Relaxed point defects in SbPO5 (C2/c)

Each is one defect in a periodic cell, named by the atoms that it adds and removes. Nearby atoms may have rearranged, and its site needn't be the most stable one. Unless it was free, the lattice is the bulk crystal's, which may come from another functional.

P in place of one O atom (O49P11Sb10, charge +3), loosely relaxed in r2SCAN:
70
Lattice="-6.5261 -4.0449 6.3073 -7.0599 -4.0449 -6.3887 3.1296 -8.0898 -6.3277" pbc="T T T"
P -4.761 -10.99 -11.08
O -4.001 -11.746 -9.995
Sb -5.481 -8.219 -9.508
O -3.574 -8.565 -9.128
O -7.128 -12.677 -8.997
O -1.854 -10.326 -8.736
P -2.821 -9.373 -8.051
P -6.373 -13.563 -8.013
O -6.336 -8.898 -7.972
O 0.571 -8.852 -7.907
O -3.896 -10.15 -7.233
O -2.115 -8.433 -7.102
O -5.682 -12.612 -6.995
Sb -3.945 -11.951 -6.549
Sb -7.019 -8.085 -6.348
Sb -0.304 -8.116 -6.345
O -8.455 -11.733 -5.782
O -5.18 -7.549 -5.821
O -10.256 -14.335 -5.665
O -0.243 -10.021 -5.69
O -6.766 -9.889 -5.575
O 1.485 -7.911 -5.518
O -3.382 -5.839 -5.464
O -4.406 -11.385 -4.814
P -7.75 -10.797 -4.81
O -7.795 -7.33 -4.772
P -4.426 -6.733 -4.768
O -1.144 -7.448 -4.729
O -8.802 -9.907 -4.097
O -2.089 -10.012 -3.964
O -5.416 -5.863 -3.962
O 1.339 -5.924 -4.025
O -6.983 -11.63 -3.779
O -3.739 -7.703 -3.804
Sb -5.165 -12.122 -3.157
Sb -8.518 -8.134 -3.191
Sb -5.233 -4.033 -3.244
Sb -1.939 -8.148 -3.13
O -6.707 -8.627 -2.606
O -11.747 -10.418 -2.507
O -3.422 -4.425 -2.512
O -8.42 -6.297 -2.388
O -4.919 -10.354 -2.321
O -1.924 -6.382 -2.108
P -5.947 -9.47 -1.576
O -9.352 -8.891 -1.644
O -6.007 -4.664 -1.568
O -2.657 -8.88 -1.522
P -2.7 -5.251 -1.483
O -10.472 -6.367 -0.917
O -0.195 -2.313 -0.911
O -6.934 -10.346 -0.781
O -11.981 -8.684 -0.712
O -5.226 -8.538 -0.616
O -3.871 -5.858 -0.477
O -1.855 -4.431 -0.548
Sb -10.163 -8.145 -0.084
Sb -3.315 -8.384 0.219
O -8.253 -7.523 0.418
O -6.381 -5.794 0.636
O -4.947 -3.868 0.744
P -4.637 -5.515 0.928
P -7.481 -6.751 1.448
O -10.921 -7.364 1.5
P -4.155 -2.724 1.652
O -8.385 -5.809 2.209
O -6.65 -7.653 2.329
O -3.336 -3.604 2.557
O -6.422 -4.576 3.665
P -5.697 -5.478 4.675

P in place of one O atom (O49P11Sb10, charge +5), loosely relaxed in r2SCAN:
70
Lattice="-6.5261 -4.0449 6.3073 -7.0599 -4.0449 -6.3887 3.1296 -8.0898 -6.3277" pbc="T T T"
O -7.081 -12.351 -8.79
O -2.043 -10.245 -8.823
O -3.689 -8.403 -8.805
O -6.261 -8.847 -8.079
P -6.381 -13.384 -7.953
O 0.431 -8.932 -7.964
P -3.016 -9.453 -7.937
O -4.023 -10.375 -7.24
O -5.41 -12.791 -6.991
O -2.21 -8.755 -6.818
Sb -6.877 -8.1 -6.472
Sb -0.412 -8.111 -6.478
Sb -3.609 -12.101 -6.356
O -8.316 -11.472 -5.962
O 1.459 -7.439 -5.972
O -5.168 -7.436 -5.802
O -10.28 -13.814 -5.735
O -6.612 -9.704 -5.369
O -3.329 -5.747 -5.384
P -7.595 -10.749 -4.815
O -0.965 -7.433 -4.797
O -4.297 -11.404 -4.723
O -7.862 -7.313 -4.668
P -4.369 -6.672 -4.744
P -8.335 -5.764 -4.508
O 1.357 -5.742 -4.105
O -6.929 -11.795 -3.969
O -8.661 -10.02 -3.962
O -3.663 -7.703 -3.874
O -5.331 -5.795 -3.896
O -1.815 -9.964 -3.811
Sb -5.154 -12.175 -3.179
Sb -1.843 -8.034 -3.203
Sb -8.708 -8.328 -3.066
Sb -4.936 -4.007 -3.062
O -8.706 -6.179 -2.84
O -5.187 -10.287 -2.456
O -1.632 -6.181 -2.478
O -11.935 -10.256 -2.432
O -3.16 -4.203 -2.354
O -6.829 -8.353 -2.311
O -6.09 -4.701 -1.725
P -6.18 -9.54 -1.595
O -2.684 -8.72 -1.619
O -9.526 -8.936 -1.517
P -2.467 -5.314 -1.549
O -7.29 -10.435 -1.046
O -10.414 -6.345 -1.018
O -3.56 -6.159 -0.85
O -0.243 -2.216 -0.669
O -12.01 -8.614 -0.505
O -1.669 -4.618 -0.44
O -5.369 -9.022 -0.297
Sb -10.193 -8.044 0.043
Sb -3.097 -7.867 0.025
O -8.334 -7.49 0.454
O -4.835 -3.39 0.478
O -6.462 -5.82 0.72
P -4.703 -10.101 0.806
O -2.861 -1.854 1.131
P -7.488 -6.702 1.467
O -11.01 -7.241 1.584
O -4.031 -7.235 1.552
P -4.117 -2.821 1.681
O -6.722 -7.683 2.343
O -8.425 -5.868 2.346
O -3.403 -3.911 2.462
Sb -4.927 -7.993 3.096
O -6.545 -4.339 4.026
P -5.759 -5.343 4.854

P in place of one O atom (O49P11Sb10, charge -1), loosely relaxed in r2SCAN:
70
Lattice="-6.5261 -4.0449 6.3073 -7.0599 -4.0449 -6.3887 3.1296 -8.0898 -6.3277" pbc="T T T"
P -4.695 -10.782 -11.127
O -3.933 -11.686 -10.145
O -7.029 -12.614 -8.995
O -3.636 -8.594 -8.868
O -1.861 -10.352 -8.666
P -6.278 -13.475 -7.982
O -6.299 -8.811 -7.971
P -2.869 -9.466 -7.911
O 0.516 -8.848 -7.93
O -3.866 -10.35 -7.143
O -5.525 -12.553 -7.031
O -2.095 -8.605 -6.914
Sb -7.071 -8.063 -6.386
Sb -0.243 -8.107 -6.347
O -8.439 -11.603 -5.907
O -5.236 -7.594 -5.753
O 1.599 -7.633 -5.724
O -10.223 -13.958 -5.589
O -6.728 -9.833 -5.559
O -3.487 -5.83 -5.582
O -0.044 -9.918 -5.54
P -7.738 -10.761 -4.861
O -4.416 -11.419 -4.771
O -7.861 -7.341 -4.799
O -1.03 -7.348 -4.79
P -4.446 -6.726 -4.789
O -8.695 -9.881 -4.037
O -2.032 -9.886 -3.994
O -5.416 -5.855 -3.975
O 1.361 -5.885 -3.958
O -7.034 -11.664 -3.852
O -3.648 -7.63 -3.857
Sb -5.23 -12.155 -3.209
Sb -8.606 -8.087 -3.208
Sb -1.81 -8.067 -3.202
Sb -5.209 -4.037 -3.194
O -3.3 -4.41 -2.678
O -6.773 -8.551 -2.584
O -1.534 -6.218 -2.508
O -5.021 -10.35 -2.423
O -8.399 -6.283 -2.388
O -11.831 -10.343 -2.145
O -9.458 -8.81 -1.654
P -2.561 -5.366 -1.734
P -6.012 -9.475 -1.632
O -2.577 -8.815 -1.612
O -5.975 -4.791 -1.602
O -3.58 -6.303 -1.128
O -7.027 -10.378 -0.907
O -10.412 -6.253 -0.882
O -5.236 -8.638 -0.65
O -1.836 -4.547 -0.657
O -0.305 -2.173 -0.695
O -12.151 -8.438 -0.609
Sb -10.259 -8.067 -0.073
Sb -3.364 -8.065 -0.031
Sb -6.808 -4.065 -0.037
O -8.434 -7.663 0.587
O -4.95 -3.594 0.612
O -6.761 -5.885 0.735
O -11.011 -7.321 1.519
P -7.703 -6.763 1.582
P -4.182 -6.556 1.556
P -4.175 -2.689 1.568
O -8.699 -5.832 2.293
O -6.975 -7.598 2.611
O -3.402 -3.568 2.551
Sb -4.977 -8.071 3.151
O -6.529 -4.564 3.757
P -5.803 -5.374 4.837

P in place of one O atom (O49P11Sb10, charge -3), loosely relaxed in r2SCAN:
70
Lattice="-6.5261 -4.0449 6.3073 -7.0599 -4.0449 -6.3887 3.1296 -8.0898 -6.3277" pbc="T T T"
P -4.606 -10.912 -10.994
O -4.237 -11.964 -9.896
O -6.911 -12.379 -9.106
O -3.657 -8.474 -8.729
O -2.03 -10.429 -8.544
P -6.264 -13.399 -8.15
O -6.284 -8.86 -8.008
O 0.412 -8.848 -7.96
P -2.936 -9.451 -7.816
O -7.352 -14.25 -7.586
O -3.991 -10.303 -7.071
O -5.512 -12.626 -7.033
O -2.119 -8.622 -6.828
Sb -7.055 -8.085 -6.441
Sb -3.726 -12.105 -6.283
Sb -0.241 -8.051 -6.337
O -8.442 -11.439 -6.053
O -5.249 -7.527 -5.849
O 1.605 -7.583 -5.729
O 0.009 -9.88 -5.564
O -6.679 -9.795 -5.519
O -3.423 -5.91 -5.44
P -9.279 -14.18 -5.243
P -7.764 -10.722 -4.928
O -7.834 -7.313 -4.874
O -1.052 -7.281 -4.8
P -4.425 -6.802 -4.773
O -4.502 -11.33 -4.737
O -4.92 -3.382 -4.582
O -8.791 -9.871 -4.175
O -1.948 -9.904 -4.011
O 1.451 -5.822 -4.007
O -7.089 -11.676 -3.923
O -3.697 -7.855 -3.939
O -5.395 -6.041 -3.834
Sb -8.614 -8.08 -3.309
Sb -5.286 -12.164 -3.207
Sb -11.979 -12.1 -3.241
Sb -1.809 -8.059 -3.232
Sb -5.419 -4.236 -2.98
O -6.776 -8.648 -2.76
O -8.387 -6.22 -2.574
O -1.73 -6.19 -2.505
O -3.495 -4.45 -2.434
O -5.041 -10.386 -2.344
O -11.847 -10.33 -2.343
O -9.373 -8.86 -1.789
P -6.057 -9.438 -1.664
O -2.599 -8.754 -1.706
P -2.672 -5.419 -1.578
O -6.089 -4.985 -1.403
O -7.071 -10.343 -0.92
O -0.356 -2.293 -0.897
O -3.623 -6.33 -0.819
O -5.378 -8.482 -0.735
O -12.193 -8.606 -0.636
O -1.843 -4.58 -0.601
Sb -10.114 -8.03 -0.14
Sb -3.394 -8.177 0.04
O -7.958 -7.519 0.428
O -4.967 -3.472 0.483
O -6.442 -5.648 1.058
P -4.141 -2.679 1.49
O -4.219 -7.179 1.646
P -7.458 -6.694 1.561
O -8.605 -5.87 2.245
O -3.394 -3.661 2.374
O -6.805 -7.555 2.643
O -6.586 -4.554 3.722
P -5.83 -5.414 4.751

P in place of one O atom (O49P11Sb10, charge +2, atomic moments summing to 0.9 μB), loosely relaxed in r2SCAN:
70
Lattice="-6.5261 -4.0449 6.3073 -7.0599 -4.0449 -6.3887 3.1296 -8.0898 -6.3277" pbc="T T T"
P -4.778 -11.025 -11.08
O -3.986 -11.779 -10.005
Sb -5.474 -8.16 -9.595
O -3.534 -8.582 -9.095
O -7.101 -12.681 -9.023
O -1.829 -10.362 -8.685
P -6.354 -13.564 -8.03
P -2.807 -9.383 -8.035
O -6.299 -8.841 -8
O 0.559 -8.85 -7.924
O -3.876 -10.168 -7.21
O -2.097 -8.465 -7.059
O -5.659 -12.611 -7.022
Sb -3.926 -11.965 -6.533
Sb -7.003 -8.066 -6.382
Sb -0.284 -8.134 -6.342
O -8.338 -11.764 -5.809
O -5.169 -7.537 -5.823
O -10.281 -14.383 -5.691
O -0.234 -10.053 -5.709
O -6.736 -9.856 -5.577
O 1.504 -7.991 -5.523
O -3.379 -5.824 -5.472
O -4.404 -11.364 -4.814
P -7.718 -10.786 -4.835
O -7.789 -7.346 -4.783
P -4.414 -6.727 -4.775
O -1.132 -7.452 -4.733
O -8.81 -9.909 -4.153
O -2.085 -10.014 -3.999
O 1.32 -6.009 -4.013
O -5.402 -5.865 -3.96
O -3.72 -7.696 -3.815
O -6.973 -11.556 -3.74
Sb -5.168 -12.096 -3.159
Sb -8.528 -8.151 -3.209
Sb -5.231 -4.036 -3.238
Sb -1.921 -8.162 -3.145
O -6.731 -8.647 -2.606
O -3.411 -4.454 -2.531
O -11.761 -10.339 -2.427
O -8.415 -6.312 -2.405
O -4.921 -10.34 -2.311
O -1.94 -6.417 -2.077
O -9.37 -8.888 -1.654
P -5.955 -9.463 -1.564
O -2.617 -8.963 -1.574
O -6.01 -4.689 -1.566
P -2.705 -5.263 -1.478
O -10.467 -6.35 -0.931
O -6.923 -10.354 -0.761
O -0.214 -2.254 -0.849
O -12.026 -8.606 -0.655
O -5.232 -8.522 -0.63
O -1.848 -4.436 -0.563
O -3.889 -5.83 -0.479
Sb -10.179 -8.128 -0.094
Sb -3.254 -8.42 0.176
O -8.29 -7.478 0.389
O -6.391 -5.812 0.677
O -4.959 -3.889 0.757
P -4.643 -5.556 0.935
O -10.904 -7.357 1.516
P -7.559 -6.738 1.48
P -4.156 -2.742 1.633
O -8.469 -5.724 2.141
O -6.862 -7.629 2.453
O -3.342 -3.609 2.554
O -6.45 -4.536 3.702
P -5.711 -5.431 4.719

P in place of one O atom (O49P11Sb10, charge +4, atomic moments summing to 0.9 μB), loosely relaxed in r2SCAN:
70
Lattice="-6.5261 -4.0449 6.3073 -7.0599 -4.0449 -6.3887 3.1296 -8.0898 -6.3277" pbc="T T T"
O -2.032 -10.24 -8.831
O -3.679 -8.405 -8.824
O -7.149 -12.316 -8.745
P -6.346 -13.361 -8.02
O -6.261 -8.819 -8.043
P -3 -9.439 -7.943
O 0.469 -8.935 -7.947
O -4.013 -10.352 -7.247
O -5.43 -12.758 -6.999
O -2.189 -8.725 -6.847
Sb -3.629 -12.089 -6.365
Sb -6.915 -8.058 -6.446
Sb -0.376 -8.143 -6.437
O -8.298 -11.524 -5.979
O 1.493 -7.453 -5.925
O -5.174 -7.409 -5.807
O -10.227 -13.835 -5.659
O -6.672 -9.684 -5.354
O -3.35 -5.721 -5.276
P -7.627 -10.765 -4.815
O -0.997 -7.409 -4.795
O -7.825 -7.226 -4.774
O -4.339 -11.399 -4.745
P -4.405 -6.67 -4.712
P -8.26 -5.724 -4.516
O 1.378 -5.763 -4.06
O -8.753 -10.118 -3.993
O -6.927 -11.771 -3.942
O -1.895 -9.926 -3.861
O -5.388 -5.793 -3.881
O -3.717 -7.707 -3.837
Sb -5.15 -12.179 -3.178
Sb -1.874 -8.034 -3.207
Sb -4.957 -4 -3.078
Sb -8.758 -8.442 -2.984
O -8.632 -5.977 -2.908
O -11.874 -10.252 -2.454
O -1.672 -6.175 -2.489
O -5.082 -10.341 -2.395
O -6.677 -8.368 -2.27
O -3.198 -4.209 -2.344
O -6.112 -4.678 -1.736
P -6.084 -9.554 -1.572
O -2.712 -8.732 -1.615
P -2.495 -5.318 -1.542
O -9.578 -9.146 -1.422
O -10.316 -6.407 -1.12
O -7.196 -10.453 -1.017
O -3.568 -6.174 -0.832
O -0.237 -2.213 -0.782
O -12.034 -8.592 -0.532
O -1.688 -4.611 -0.455
O -5.277 -9.05 -0.247
Sb -10.191 -8.07 0.028
Sb -3.097 -7.892 0.038
O -8.333 -7.511 0.461
O -4.874 -3.364 0.451
O -6.479 -5.815 0.71
P -4.654 -10.123 0.856
O -2.929 -1.823 1.088
O -4.06 -7.258 1.544
P -7.493 -6.704 1.461
O -11.017 -7.244 1.561
P -4.153 -2.789 1.664
O -6.721 -7.673 2.349
O -8.439 -5.871 2.334
O -3.491 -3.861 2.485
Sb -4.929 -7.997 3.112
O -6.493 -4.36 3.918
P -5.736 -5.339 4.799

P in place of one O atom (O49P11Sb10, charge -2, atomic moments summing to 0.8 μB), loosely relaxed in r2SCAN:
70
Lattice="-6.5261 -4.0449 6.3073 -7.0599 -4.0449 -6.3887 3.1296 -8.0898 -6.3277" pbc="T T T"
P -4.765 -10.976 -10.985
O -4.433 -12.024 -9.967
O -6.976 -12.406 -8.941
O -2.07 -10.293 -8.69
O -3.735 -8.372 -8.632
P -6.266 -13.456 -8.086
O -6.359 -8.837 -8.031
O 0.427 -8.843 -7.984
P -2.95 -9.427 -7.84
O -3.986 -10.311 -7.099
O -5.522 -12.723 -6.958
O -2.13 -8.637 -6.804
Sb -3.683 -12.127 -6.367
Sb -7.028 -8.092 -6.403
Sb -0.262 -8.103 -6.366
O -8.482 -11.414 -6.017
O -5.197 -7.531 -5.932
O 1.599 -7.51 -5.859
O 0.044 -9.912 -5.561
O -6.662 -9.812 -5.476
O -3.439 -5.872 -5.385
O -8.173 -14.443 -5.242
P -9.486 -13.789 -4.862
P -7.749 -10.729 -4.89
O -4.436 -11.394 -4.77
O -7.779 -7.36 -4.807
O -0.922 -7.347 -4.756
P -4.369 -6.919 -4.782
O -3.525 -8.05 -4.186
O -7.072 -11.749 -3.967
O -8.731 -9.919 -4.036
O 1.403 -5.788 -4.035
O -1.828 -9.996 -3.901
O -5.255 -6.385 -3.673
Sb -12.011 -12.085 -3.235
Sb -5.271 -12.147 -3.228
Sb -8.614 -8.096 -3.238
Sb -1.784 -8.12 -3.239
Sb -5.294 -4.306 -3.212
O -6.804 -8.545 -2.564
O -8.409 -6.232 -2.566
O -1.749 -6.264 -2.496
O -11.9 -10.276 -2.404
O -5.086 -10.343 -2.41
O -3.368 -4.371 -2.358
O -9.458 -8.806 -1.685
O -2.658 -8.793 -1.702
P -6.054 -9.456 -1.605
P -2.624 -5.408 -1.568
O -6.046 -4.886 -1.534
O -10.467 -6.302 -1.242
O -7.073 -10.359 -0.887
O -0.351 -2.285 -0.868
O -3.64 -6.313 -0.838
O -12.216 -8.58 -0.592
O -5.288 -8.593 -0.621
O -1.782 -4.691 -0.506
Sb -10.248 -8.005 -0.079
Sb -3.384 -8.096 -0.024
O -8.243 -7.499 0.457
O -4.953 -3.481 0.487
O -6.498 -5.754 0.914
P -7.528 -6.709 1.531
P -4.091 -2.736 1.492
O -4.169 -7.263 1.609
O -8.564 -5.88 2.322
O -3.337 -3.77 2.313
O -6.804 -7.644 2.495
O -6.59 -4.481 3.781
P -5.857 -5.393 4.765
